Relaxed crystal structures

Ba16W7ReO39N (Cm), relaxed in HSE06:
{"group": "Cm", "cell": {"a": 14.895, "b": 11.459, "c": 11.545, "beta": 90.52}, "sites": [["Ba", "2a", 0.0119, 0, 0.2134], ["Ba", "2a", 0.5077, 0, 0.2141], ["Ba", "2a", 0.2637, 0, 0.2862], ["Ba", "2a", 0.7613, 0, 0.2851], ["Ba", "4b", 0.2386, 0.251, 0.721], ["Ba", "4b", 0.4878, 0.2482, 0.7939], ["Ba", "2a", 0.1657, 0, 0.9272], ["Ba", "2a", 0.6613, 0, 0.9225], ["Ba", "2a", 0.4131, 0, 0.5893], ["Ba", "2a", 0.909, 0, 0.5936], ["Ba", "4b", 0.0928, 0.2513, 0.4144], ["Ba", "4b", 0.3401, 0.2444, 0.0846], ["Re", "2a", 0.1628, 0, 0.564], ["W", "2a", 0.6612, 0, 0.5667], ["W", "2a", 0.4136, 0, 0.9289], ["W", "2a", 0.9117, 0, 0.9382], ["W", "4b", 0.0878, 0.2513, 0.0705], ["W", "4b", 0.3419, 0.2538, 0.4402], ["O", "4b", -0.0003, 0.1246, 0.0041], ["O", "4b", 0.4989, 0.1284, 0.0084], ["O", "4b", 0.2465, 0.1196, 0.5067], ["O", "4b", 0.7527, 0.1256, 0.5035], ["O", "2a", 0.1148, 0, 0.4121], ["O", "2a", 0.6172, 0, 0.4094], ["O", "2a", 0.361, 0, 0.0999], ["O", "2a", 0.8636, 0, 0.0933], ["O", "4b", 0.1365, 0.2501, 0.9151], ["O", "4b", 0.384, 0.2476, 0.5978], ["O", "2a", 0.229, 0, 0.6969], ["O", "2a", 0.7357, 0, 0.6963], ["N", "2a", 0.4889, 0, 0.8104], ["O", "2a", 0.9863, 0, 0.8096], ["O", "4b", 0.0148, 0.2473, 0.2006], ["O", "4b", 0.2656, 0.2483, 0.3131], ["O", "4b", 0.0889, 0.1152, 0.6094], ["O", "4b", 0.5903, 0.1204, 0.6111], ["O", "4b", 0.3374, 0.1216, 0.888], ["O", "4b", 0.8395, 0.1191, 0.8886], ["O", "4b", 0.1597, 0.1308, 0.1194], ["O", "4b", 0.6604, 0.1304, 0.1202], ["O", "4b", 0.411, 0.131, 0.3955], ["O", "4b", 0.9145, 0.13, 0.3942]]}

Ba15AgW7ReO40 (Cm), relaxed in HSE06:
{"group": "Cm", "cell": {"a": 14.813, "b": 11.485, "c": 11.502, "beta": 89.16}, "sites": [["Ba", "2a", 0.0119, 0, 0.2134], ["Ba", "2a", 0.4972, 0, 0.2216], ["Ag", "2a", 0.2456, 0, 0.2509], ["Ba", "2a", 0.7606, 0, 0.2897], ["Ba", "4b", 0.2322, 0.2524, 0.7139], ["Ba", "4b", 0.4808, 0.2479, 0.7907], ["Ba", "2a", 0.1535, 0, 0.9173], ["Ba", "2a", 0.6552, 0, 0.9187], ["Ba", "2a", 0.4113, 0, 0.5845], ["Ba", "2a", 0.9057, 0, 0.5905], ["Ba", "4b", 0.0953, 0.2515, 0.408], ["Ba", "4b", 0.3307, 0.2467, 0.0896], ["Re", "2a", 0.1667, 0, 0.554], ["W", "2a", 0.6576, 0, 0.5653], ["W", "2a", 0.4029, 0, 0.939], ["W", "2a", 0.9061, 0, 0.9375], ["W", "4b", 0.0818, 0.252, 0.0656], ["W", "4b", 0.3431, 0.2512, 0.4378], ["O", "4b", -0.0043, 0.1252, -0.0006], ["O", "4b", 0.4906, 0.1242, 0.0044], ["O", "4b", 0.2524, 0.1238, 0.5083], ["O", "4b", 0.7477, 0.1234, 0.5029], ["O", "2a", 0.1337, 0, 0.3974], ["O", "2a", 0.6118, 0, 0.408], ["O", "2a", 0.3515, 0, 0.0958], ["O", "2a", 0.8611, 0, 0.0947], ["O", "4b", 0.1286, 0.2563, 0.9076], ["O", "4b", 0.382, 0.2549, 0.5973], ["O", "2a", 0.2267, 0, 0.6917], ["O", "2a", 0.7279, 0, 0.6982], ["O", "2a", 0.4788, 0, 0.8094], ["O", "2a", 0.9825, 0, 0.8065], ["O", "4b", 0.0067, 0.2474, 0.1954], ["O", "4b", 0.268, 0.2541, 0.3115], ["O", "4b", 0.0884, 0.1127, 0.5962], ["O", "4b", 0.5842, 0.1201, 0.6116], ["O", "4b", 0.3311, 0.1188, 0.8894], ["O", "4b", 0.834, 0.1189, 0.8897], ["O", "4b", 0.1556, 0.1334, 0.1087], ["O", "4b", 0.6538, 0.1304, 0.1164], ["O", "4b", 0.4189, 0.1355, 0.3967], ["O", "4b", 0.9144, 0.1281, 0.3933]]}

Ba15CuW7ReO40 (Cm), relaxed in HSE06:
{"group": "Cm", "cell": {"a": 14.782, "b": 11.565, "c": 11.451, "beta": 88.22}, "sites": [["Ba", "2a", 0.0119, 0, 0.2134], ["Ba", "2a", 0.4909, 0, 0.2217], ["Cu", "2a", 0.2449, 0, 0.2354], ["Ba", "2a", 0.7618, 0, 0.2909], ["Ba", "4b", 0.2281, 0.2516, 0.7096], ["Ba", "4b", 0.4754, 0.2439, 0.7917], ["Ba", "2a", 0.1524, 0, 0.9147], ["Ba", "2a", 0.6537, 0, 0.9196], ["Ba", "2a", 0.4117, 0, 0.5814], ["Ba", "2a", 0.9083, 0, 0.5911], ["Ba", "4b", 0.0983, 0.2567, 0.3992], ["Ba", "4b", 0.3266, 0.2473, 0.0901], ["Re", "2a", 0.1711, 0, 0.5381], ["W", "2a", 0.6568, 0, 0.566], ["W", "2a", 0.3971, 0, 0.9434], ["W", "2a", 0.905, 0, 0.9351], ["W", "4b", 0.0779, 0.2512, 0.0646], ["W", "4b", 0.3463, 0.2538, 0.4377], ["O", "4b", -0.0054, 0.1259, -0.0039], ["O", "4b", 0.482, 0.1216, 0.0072], ["O", "4b", 0.258, 0.1258, 0.5065], ["O", "4b", 0.7475, 0.122, 0.5031], ["O", "2a", 0.1589, 0, 0.3741], ["O", "2a", 0.6111, 0, 0.4078], ["O", "2a", 0.338, 0, 0.1049], ["O", "2a", 0.8605, 0, 0.0933], ["O", "4b", 0.1235, 0.2636, 0.9056], ["O", "4b", 0.3813, 0.2597, 0.5982], ["O", "2a", 0.2199, 0, 0.683], ["O", "2a", 0.7244, 0, 0.7], ["O", "2a", 0.4698, 0, 0.8093], ["O", "2a", 0.984, 0, 0.8043], ["O", "4b", 0.0004, 0.2452, 0.1932], ["O", "4b", 0.2722, 0.2597, 0.3114], ["O", "4b", 0.088, 0.1097, 0.5718], ["O", "4b", 0.5825, 0.1199, 0.6119], ["O", "4b", 0.3237, 0.1174, 0.8939], ["O", "4b", 0.8332, 0.1179, 0.8876], ["O", "4b", 0.1524, 0.1353, 0.1065], ["O", "4b", 0.6477, 0.1308, 0.1179], ["O", "4b", 0.4236, 0.1394, 0.3977], ["O", "4b", 0.918, 0.1259, 0.3934]]}

KBa15NpW7O40 (Cm), relaxed in HSE06:
{"group": "Cm", "cell": {"a": 14.925, "b": 11.551, "c": 11.541, "beta": 89.93}, "sites": [["Ba", "2a", 0.0119, 0, 0.2104], ["Ba", "2a", 0.5038, 0, 0.2141], ["K", "2a", 0.2584, 0, 0.2777], ["Ba", "2a", 0.7597, 0, 0.2861], ["Ba", "4b", 0.2352, 0.2571, 0.7181], ["Ba", "4b", 0.4847, 0.2518, 0.7889], ["Ba", "2a", 0.1518, 0, 0.922], ["Ba", "2a", 0.6532, 0, 0.9188], ["Ba", "2a", 0.4206, 0, 0.583], ["Ba", "2a", 0.9097, 0, 0.5885], ["Ba", "4b", 0.0909, 0.2553, 0.4111], ["Ba", "4b", 0.3339, 0.2456, 0.0863], ["Np", "2a", 0.1627, 0, 0.5606], ["W", "2a", 0.6619, 0, 0.5634], ["W", "2a", 0.4059, 0, 0.9331], ["W", "2a", 0.9053, 0, 0.9388], ["W", "4b", 0.0838, 0.2521, 0.0657], ["W", "4b", 0.3425, 0.2538, 0.4362], ["O", "4b", -0.0041, 0.1251, 0.0007], ["O", "4b", 0.4959, 0.125, -0.0003], ["O", "4b", 0.2475, 0.1289, 0.5062], ["O", "4b", 0.7503, 0.1214, 0.5019], ["O", "2a", 0.107, 0, 0.4087], ["O", "2a", 0.6127, 0, 0.406], ["O", "2a", 0.3603, 0, 0.0871], ["O", "2a", 0.8623, 0, 0.0959], ["O", "4b", 0.1314, 0.2518, 0.9093], ["O", "4b", 0.3815, 0.2512, 0.5947], ["O", "2a", 0.224, 0, 0.7061], ["O", "2a", 0.73, 0, 0.6982], ["O", "2a", 0.4833, 0, 0.806], ["O", "2a", 0.979, 0, 0.809], ["O", "4b", 0.0088, 0.2513, 0.1941], ["O", "4b", 0.2658, 0.2547, 0.3115], ["O", "4b", 0.0804, 0.124, 0.6126], ["O", "4b", 0.5875, 0.1181, 0.6083], ["O", "4b", 0.3359, 0.1194, 0.8842], ["O", "4b", 0.8333, 0.1186, 0.8924], ["O", "4b", 0.1557, 0.1338, 0.1126], ["O", "4b", 0.6559, 0.1304, 0.1153], ["O", "4b", 0.4131, 0.134, 0.3935], ["O", "4b", 0.9141, 0.129, 0.3911]]}

Ba16OsW7O40 (Cm), relaxed in r2SCAN:
{"group": "Cm", "cell": {"a": 14.821, "b": 11.473, "c": 11.531, "beta": 90.18}, "sites": [["Ba", "2a", 0.0119, 0, 0.2134], ["Ba", "2a", 0.512, 0, 0.2142], ["Ba", "2a", 0.262, 0, 0.2853], ["Ba", "2a", 0.7608, 0, 0.2855], ["Ba", "4b", 0.2387, 0.2488, 0.713], ["Ba", "4b", 0.4887, 0.2505, 0.786], ["Ba", "2a", 0.1606, 0, 0.914], ["Ba", "2a", 0.6611, 0, 0.9141], ["Ba", "2a", 0.4143, 0, 0.5823], ["Ba", "2a", 0.915, 0, 0.5846], ["Ba", "4b", 0.0893, 0.2493, 0.4183], ["Ba", "4b", 0.339, 0.2497, 0.0847], ["Os", "2a", 0.1634, 0, 0.5633], ["W", "2a", 0.6626, 0, 0.5661], ["W", "2a", 0.4106, 0, 0.9344], ["W", "2a", 0.9102, 0, 0.9352], ["W", "4b", 0.0897, 0.2498, 0.0653], ["W", "4b", 0.3393, 0.2505, 0.4339], ["O", "4b", 0, 0.1251, 0.0008], ["O", "4b", 0.4998, 0.1253, -0.0003], ["O", "4b", 0.249, 0.1269, 0.4989], ["O", "4b", 0.7507, 0.1244, 0.4996], ["O", "2a", 0.1138, 0, 0.4098], ["O", "2a", 0.6122, 0, 0.4102], ["O", "2a", 0.363, 0, 0.0913], ["O", "2a", 0.8632, 0, 0.0922], ["O", "4b", 0.1373, 0.2495, 0.9085], ["O", "4b", 0.3881, 0.2493, 0.5902], ["O", "2a", 0.241, 0, 0.6897], ["O", "2a", 0.7389, 0, 0.6946], ["O", "2a", 0.4857, 0, 0.8051], ["O", "2a", 0.9861, 0, 0.807], ["O", "4b", 0.015, 0.2502, 0.1951], ["O", "4b", 0.2632, 0.251, 0.3048], ["O", "4b", 0.0873, 0.1175, 0.6171], ["O", "4b", 0.5898, 0.1198, 0.6156], ["O", "4b", 0.3373, 0.1195, 0.886], ["O", "4b", 0.8376, 0.1199, 0.887], ["O", "4b", 0.1626, 0.1298, 0.1132], ["O", "4b", 0.6625, 0.13, 0.1128], ["O", "4b", 0.4114, 0.1302, 0.3847], ["O", "4b", 0.9124, 0.1303, 0.3855]]}

Ba16PtW7O40 (Cm), relaxed in HSE06:
{"group": "Cm", "cell": {"a": 14.875, "b": 11.473, "c": 11.513, "beta": 90.19}, "sites": [["Ba", "2a", 0.0119, 0, 0.2134], ["Ba", "2a", 0.5115, 0, 0.2157], ["Ba", "2a", 0.262, 0, 0.2893], ["Ba", "2a", 0.7604, 0, 0.2874], ["Ba", "4b", 0.2357, 0.247, 0.7126], ["Ba", "4b", 0.4862, 0.2503, 0.7895], ["Ba", "2a", 0.1568, 0, 0.917], ["Ba", "2a", 0.6586, 0, 0.9152], ["Ba", "2a", 0.4128, 0, 0.584], ["Ba", "2a", 0.917, 0, 0.5869], ["Ba", "4b", 0.0916, 0.2482, 0.4194], ["Ba", "4b", 0.3393, 0.2493, 0.0866], ["Pt", "2a", 0.1647, 0, 0.5614], ["W", "2a", 0.6619, 0, 0.5666], ["W", "2a", 0.4093, 0, 0.9371], ["W", "2a", 0.9085, 0, 0.9381], ["W", "4b", 0.0886, 0.2503, 0.0664], ["W", "4b", 0.3397, 0.2522, 0.4365], ["O", "4b", -0.0013, 0.1253, 0.0027], ["O", "4b", 0.4987, 0.125, 0.0013], ["O", "4b", 0.2474, 0.1272, 0.5018], ["O", "4b", 0.7506, 0.1247, 0.5003], ["O", "2a", 0.1105, 0, 0.4081], ["O", "2a", 0.614, 0, 0.41], ["O", "2a", 0.3635, 0, 0.0943], ["O", "2a", 0.8639, 0, 0.0954], ["O", "4b", 0.1339, 0.2496, 0.9091], ["O", "4b", 0.3852, 0.2489, 0.5933], ["O", "2a", 0.2346, 0, 0.6972], ["O", "2a", 0.7368, 0, 0.6949], ["O", "2a", 0.483, 0, 0.8072], ["O", "2a", 0.9833, 0, 0.8098], ["O", "4b", 0.0151, 0.2509, 0.196], ["O", "4b", 0.2647, 0.2498, 0.3075], ["O", "4b", 0.0865, 0.1199, 0.6144], ["O", "4b", 0.5896, 0.119, 0.6146], ["O", "4b", 0.3368, 0.119, 0.8896], ["O", "4b", 0.8366, 0.1193, 0.8911], ["O", "4b", 0.1608, 0.1308, 0.1137], ["O", "4b", 0.6611, 0.1304, 0.1128], ["O", "4b", 0.4103, 0.1309, 0.3894], ["O", "4b", 0.9121, 0.1307, 0.3885]]}

TlBa15W7TcO40 (Cm), relaxed in HSE06:
{"group": "Cm", "cell": {"a": 14.82, "b": 11.487, "c": 11.587, "beta": 90.62}, "sites": [["Ba", "2a", 0.0119, 0, 0.2114], ["Tl", "2a", 0.5075, 0, 0.2099], ["Ba", "2a", 0.2678, 0, 0.2925], ["Ba", "2a", 0.7535, 0, 0.2844], ["Ba", "4b", 0.2347, 0.2511, 0.7174], ["Ba", "4b", 0.4833, 0.2491, 0.7934], ["Ba", "2a", 0.1569, 0, 0.9213], ["Ba", "2a", 0.6588, 0, 0.92], ["Ba", "2a", 0.4058, 0, 0.5889], ["Ba", "2a", 0.9025, 0, 0.5916], ["Ba", "4b", 0.0838, 0.2587, 0.4124], ["Ba", "4b", 0.34, 0.2487, 0.0879], ["Tc", "2a", 0.1561, 0, 0.5629], ["W", "2a", 0.6562, 0, 0.5725], ["W", "2a", 0.4092, 0, 0.9369], ["W", "2a", 0.9089, 0, 0.9386], ["W", "4b", 0.0895, 0.2499, 0.0663], ["W", "4b", 0.3356, 0.2539, 0.4422], ["O", "4b", -0.0015, 0.122, 0.0004], ["O", "4b", 0.4989, 0.1283, 0.0008], ["O", "4b", 0.2442, 0.1232, 0.5058], ["O", "4b", 0.7477, 0.1262, 0.5072], ["O", "2a", 0.1161, 0, 0.412], ["O", "2a", 0.6142, 0, 0.4193], ["O", "2a", 0.3616, 0, 0.0896], ["O", "2a", 0.8626, 0, 0.0951], ["O", "4b", 0.1332, 0.2454, 0.9091], ["O", "4b", 0.3818, 0.2502, 0.5996], ["O", "2a", 0.2278, 0, 0.6891], ["O", "2a", 0.735, 0, 0.6987], ["O", "2a", 0.4851, 0, 0.8103], ["O", "2a", 0.9799, 0, 0.8059], ["O", "4b", 0.0155, 0.2418, 0.1938], ["O", "4b", 0.2611, 0.2505, 0.3125], ["O", "4b", 0.085, 0.1143, 0.6076], ["O", "4b", 0.5861, 0.1207, 0.6195], ["O", "4b", 0.3371, 0.1185, 0.886], ["O", "4b", 0.8352, 0.1196, 0.8924], ["O", "4b", 0.1619, 0.1293, 0.1123], ["O", "4b", 0.6655, 0.1348, 0.1102], ["O", "4b", 0.4068, 0.1325, 0.4001], ["O", "4b", 0.9099, 0.1305, 0.3949]]}

Ba16W7PoO40 (Cm), relaxed in HSE06:
{"group": "Cm", "cell": {"a": 14.955, "b": 11.521, "c": 11.526, "beta": 90.04}, "sites": [["Ba", "2a", 0.0119, 0, 0.2104], ["Ba", "2a", 0.5115, 0, 0.2117], ["Ba", "2a", 0.2622, 0, 0.2834], ["Ba", "2a", 0.7609, 0, 0.2837], ["Ba", "4b", 0.2379, 0.2513, 0.714], ["Ba", "4b", 0.4886, 0.2516, 0.7852], ["Ba", "2a", 0.1573, 0, 0.917], ["Ba", "2a", 0.6579, 0, 0.9152], ["Ba", "2a", 0.4125, 0, 0.583], ["Ba", "2a", 0.9136, 0, 0.5847], ["Ba", "4b", 0.0906, 0.2526, 0.4137], ["Ba", "4b", 0.3412, 0.2495, 0.0832], ["Po", "2a", 0.1611, 0, 0.5626], ["W", "2a", 0.6622, 0, 0.5634], ["W", "2a", 0.4107, 0, 0.9342], ["W", "2a", 0.9093, 0, 0.9352], ["W", "4b", 0.0886, 0.2507, 0.0643], ["W", "4b", 0.3412, 0.2537, 0.4334], ["O", "4b", -0.0009, 0.1257, -0.0004], ["O", "4b", 0.5002, 0.124, -0.0007], ["O", "4b", 0.2488, 0.1254, 0.4996], ["O", "4b", 0.7515, 0.125, 0.4972], ["O", "2a", 0.1077, 0, 0.4003], ["O", "2a", 0.6155, 0, 0.4065], ["O", "2a", 0.3645, 0, 0.0918], ["O", "2a", 0.8644, 0, 0.0924], ["O", "4b", 0.1347, 0.2509, 0.908], ["O", "4b", 0.3841, 0.2491, 0.5904], ["O", "2a", 0.2338, 0, 0.7066], ["O", "2a", 0.7366, 0, 0.6919], ["O", "2a", 0.4842, 0, 0.8045], ["O", "2a", 0.9833, 0, 0.807], ["O", "4b", 0.014, 0.2515, 0.1927], ["O", "4b", 0.2661, 0.2487, 0.3056], ["O", "4b", 0.0808, 0.1291, 0.613], ["O", "4b", 0.5903, 0.1179, 0.6109], ["O", "4b", 0.3393, 0.1193, 0.8882], ["O", "4b", 0.8375, 0.1188, 0.8884], ["O", "4b", 0.16, 0.1317, 0.1126], ["O", "4b", 0.6605, 0.1307, 0.1123], ["O", "4b", 0.4109, 0.1317, 0.3882], ["O", "4b", 0.9125, 0.1299, 0.385]]}

Ba16TiOsW6O40 (P1), relaxed in HSE06:
{"group": "P1", "cell": {"a": 9.453, "b": 9.444, "c": 11.463, "alpha": 90.17, "beta": 90.16, "gamma": 75.08}, "sites": [["Ba", "1a", 0.0119, 0.0119, 0.2134], ["Ba", "1a", 0.5046, 0.5177, 0.2151], ["Ba", "1a", 0.2555, 0.2797, 0.2869], ["Ba", "1a", 0.7689, 0.7584, 0.2864], ["Ba", "1a", 0.152, 0.1624, 0.9214], ["Ba", "1a", 0.6552, 0.6612, 0.9162], ["Ba", "1a", 0.4125, 0.437, 0.5733], ["Ba", "1a", 0.9138, 0.9052, 0.581], ["Ba", "1a", 0.9872, 0.5026, 0.7133], ["Ba", "1a", 0.4928, 0.9892, 0.7165], ["Ba", "1a", 0.2376, 0.7403, 0.7843], ["Ba", "1a", 0.7321, 0.2441, 0.7864], ["Ba", "1a", 0.8441, 0.3593, 0.4068], ["Ba", "1a", 0.3358, 0.8383, 0.4121], ["Ba", "1a", 0.088, 0.5968, 0.088], ["Ba", "1a", 0.588, 0.0962, 0.086], ["Os", "1a", 0.1577, 0.1683, 0.5608], ["Ti", "1a", 0.0943, 0.6116, 0.4262], ["W", "1a", 0.6624, 0.6662, 0.5653], ["W", "1a", 0.4065, 0.4151, 0.9336], ["W", "1a", 0.9083, 0.9159, 0.9334], ["W", "1a", 0.835, 0.3442, 0.0653], ["W", "1a", 0.339, 0.8449, 0.0634], ["W", "1a", 0.596, 0.0933, 0.4341], ["O", "1a", 0.8666, 0.1391, 0.0002], ["O", "1a", 0.1128, 0.8879, -0.0022], ["O", "1a", 0.3688, 0.638, -0.0021], ["O", "1a", 0.6128, 0.3832, -0.001], ["O", "1a", 0.1269, 0.3589, 0.5101], ["O", "1a", 0.3495, 0.1312, 0.508], ["O", "1a", 0.6228, 0.8949, 0.5024], ["O", "1a", 0.8552, 0.644, 0.5025], ["O", "1a", 0.1073, 0.1206, 0.4094], ["O", "1a", 0.6033, 0.6278, 0.4078], ["O", "1a", 0.3538, 0.3759, 0.0909], ["O", "1a", 0.8565, 0.8756, 0.0905], ["O", "1a", 0.8748, 0.3964, 0.9076], ["O", "1a", 0.3759, 0.8965, 0.906], ["O", "1a", 0.1328, 0.6414, 0.5922], ["O", "1a", 0.615, 0.1546, 0.591], ["O", "1a", 0.2134, 0.2233, 0.701], ["O", "1a", 0.7242, 0.7433, 0.7], ["O", "1a", 0.4772, 0.4921, 0.804], ["O", "1a", 0.9752, 0.9967, 0.8034], ["O", "1a", 0.7559, 0.2767, 0.1952], ["O", "1a", 0.2589, 0.7745, 0.1904], ["O", "1a", 0.0126, 0.5184, 0.3099], ["O", "1a", 0.5053, 0.0258, 0.311], ["O", "1a", 0.9675, 0.2069, 0.6025], ["O", "1a", 0.1919, 0.9794, 0.6053], ["O", "1a", 0.4658, 0.7248, 0.6104], ["O", "1a", 0.703, 0.4764, 0.6114], ["O", "1a", 0.2147, 0.4676, 0.8856], ["O", "1a", 0.4496, 0.2258, 0.8859], ["O", "1a", 0.7153, 0.9695, 0.8874], ["O", "1a", 0.9524, 0.7272, 0.8845], ["O", "1a", 0.0236, 0.301, 0.1145], ["O", "1a", 0.2866, 0.0364, 0.1119], ["O", "1a", 0.5272, 0.8022, 0.1119], ["O", "1a", 0.784, 0.5366, 0.1125], ["O", "1a", 0.284, 0.55, 0.3815], ["O", "1a", 0.529, 0.2848, 0.3865], ["O", "1a", 0.7808, 0.0578, 0.3858], ["O", "1a", 0.0376, 0.7997, 0.3809]]}

Ba16HfOsW6O40 (P1), relaxed in r2SCAN:
{"group": "P1", "cell": {"a": 9.433, "b": 9.411, "c": 11.551, "alpha": 89.9, "beta": 89.97, "gamma": 75.41}, "sites": [["Ba", "1a", 0.0119, 0.0119, 0.2134], ["Ba", "1a", 0.5046, 0.5172, 0.2159], ["Ba", "1a", 0.2579, 0.2756, 0.2822], ["Ba", "1a", 0.7653, 0.7613, 0.2834], ["Ba", "1a", 0.1571, 0.1655, 0.9202], ["Ba", "1a", 0.6582, 0.6666, 0.9166], ["Ba", "1a", 0.4158, 0.433, 0.5761], ["Ba", "1a", 0.9141, 0.9126, 0.5826], ["Ba", "1a", 0.9871, 0.5033, 0.7176], ["Ba", "1a", 0.4928, 0.991, 0.7158], ["Ba", "1a", 0.2394, 0.7433, 0.7859], ["Ba", "1a", 0.734, 0.2458, 0.7856], ["Ba", "1a", 0.8379, 0.3547, 0.4064], ["Ba", "1a", 0.335, 0.8368, 0.4119], ["Ba", "1a", 0.0851, 0.5939, 0.086], ["Ba", "1a", 0.587, 0.0948, 0.0829], ["Os", "1a", 0.1602, 0.1726, 0.5603], ["Hf", "1a", 0.0893, 0.6046, 0.4306], ["W", "1a", 0.6627, 0.6669, 0.5655], ["W", "1a", 0.4091, 0.4163, 0.9327], ["W", "1a", 0.9103, 0.918, 0.9326], ["W", "1a", 0.8356, 0.344, 0.0641], ["W", "1a", 0.3397, 0.8447, 0.0648], ["W", "1a", 0.5977, 0.0936, 0.4324], ["O", "1a", 0.8686, 0.136, -0.002], ["O", "1a", 0.1174, 0.8873, -0.0026], ["O", "1a", 0.3726, 0.636, -0.0014], ["O", "1a", 0.6172, 0.3803, -0.0023], ["O", "1a", 0.1234, 0.3678, 0.5068], ["O", "1a", 0.3532, 0.1397, 0.5054], ["O", "1a", 0.6231, 0.8929, 0.5006], ["O", "1a", 0.8607, 0.6419, 0.5023], ["O", "1a", 0.1079, 0.1213, 0.4115], ["O", "1a", 0.6068, 0.6252, 0.4093], ["O", "1a", 0.357, 0.3706, 0.0889], ["O", "1a", 0.8571, 0.8726, 0.0883], ["O", "1a", 0.8792, 0.3966, 0.9072], ["O", "1a", 0.3834, 0.8984, 0.9091], ["O", "1a", 0.1392, 0.6437, 0.6029], ["O", "1a", 0.6225, 0.1524, 0.5892], ["O", "1a", 0.219, 0.2334, 0.6982], ["O", "1a", 0.7283, 0.7459, 0.6975], ["O", "1a", 0.482, 0.4953, 0.8046], ["O", "1a", 0.9811, 0.9983, 0.8028], ["O", "1a", 0.7576, 0.2719, 0.1931], ["O", "1a", 0.2585, 0.7715, 0.1904], ["O", "1a", 0.0058, 0.5116, 0.299], ["O", "1a", 0.5041, 0.0268, 0.3104], ["O", "1a", 0.9693, 0.2095, 0.6058], ["O", "1a", 0.1986, 0.9826, 0.6087], ["O", "1a", 0.4669, 0.7237, 0.6115], ["O", "1a", 0.7045, 0.4759, 0.6132], ["O", "1a", 0.2164, 0.4665, 0.8853], ["O", "1a", 0.4523, 0.2258, 0.8824], ["O", "1a", 0.7171, 0.9679, 0.8842], ["O", "1a", 0.9546, 0.7273, 0.8837], ["O", "1a", 0.0263, 0.2987, 0.1116], ["O", "1a", 0.2888, 0.0372, 0.1139], ["O", "1a", 0.5289, 0.8013, 0.1152], ["O", "1a", 0.7853, 0.5369, 0.1109], ["O", "1a", 0.2961, 0.5434, 0.3803], ["O", "1a", 0.5381, 0.2863, 0.3855], ["O", "1a", 0.7832, 0.0565, 0.383], ["O", "1a", 0.0375, 0.8108, 0.3818]]}

Ba16TiOsW6O40 (Cm), relaxed in r2SCAN:
{"group": "Cm", "cell": {"a": 14.848, "b": 11.497, "c": 11.518, "beta": 90.47}, "sites": [["Ba", "2a", 0, 0, 0], ["Ba", "2a", 0.088, 0, 0.6133], ["Ba", "2a", 0.2402, 0, 0.9304], ["Ba", "2a", 0.3342, 0, 0.2767], ["Ba", "2a", 0.4944, 0, 0.9999], ["Ba", "2a", 0.5962, 0, 0.6079], ["Ba", "2a", 0.7416, 0, 0.9298], ["Ba", "2a", 0.8469, 0, 0.2856], ["Ba", "4b", 0.0141, 0.2409, 0.4149], ["Ba", "4b", 0.1684, 0.2439, 0.1375], ["Ba", "4b", 0.2651, 0.2512, 0.4851], ["Ba", "4b", 0.4101, 0.2538, 0.8037], ["Ti", "2a", 0.0974, 0, 0.2846], ["Os", "2a", 0.3428, 0, 0.6503], ["W", "2a", 0.5882, 0, 0.2781], ["W", "2a", 0.8435, 0, 0.6454], ["W", "4b", 0.1577, 0.2572, 0.7709], ["W", "4b", 0.4183, 0.253, 0.1372], ["O", "2a", 0.0101, 0, 0.4024], ["O", "2a", 0.1484, 0, 0.1218], ["O", "2a", 0.2859, 0, 0.5105], ["O", "2a", 0.3908, 0, 0.8021], ["O", "2a", 0.5085, 0, 0.4033], ["O", "2a", 0.6446, 0, 0.1261], ["O", "2a", 0.771, 0, 0.5132], ["O", "2a", 0.8863, 0, 0.8046], ["O", "4b", 0.0008, 0.133, 0.2044], ["O", "4b", 0.0038, 0.3763, 0.2072], ["O", "4b", 0.0839, 0.372, 0.8148], ["O", "4b", 0.0912, 0.1302, 0.8125], ["O", "4b", 0.1203, 0.245, 0.612], ["O", "4b", 0.1599, 0.3812, 0.3344], ["O", "4b", 0.165, 0.1235, 0.3365], ["O", "4b", 0.2357, 0.2465, 0.8966], ["O", "4b", 0.2496, 0.3744, 0.7076], ["O", "4b", 0.2607, 0.1155, 0.7016], ["O", "4b", 0.3445, 0.3695, 0.0816], ["O", "4b", 0.3469, 0.1299, 0.0817], ["O", "4b", 0.3605, 0.248, 0.2894], ["O", "4b", 0.4157, 0.3794, 0.6026], ["O", "4b", 0.4202, 0.1141, 0.6081], ["O", "4b", 0.4953, 0.2475, 0.0088]]}
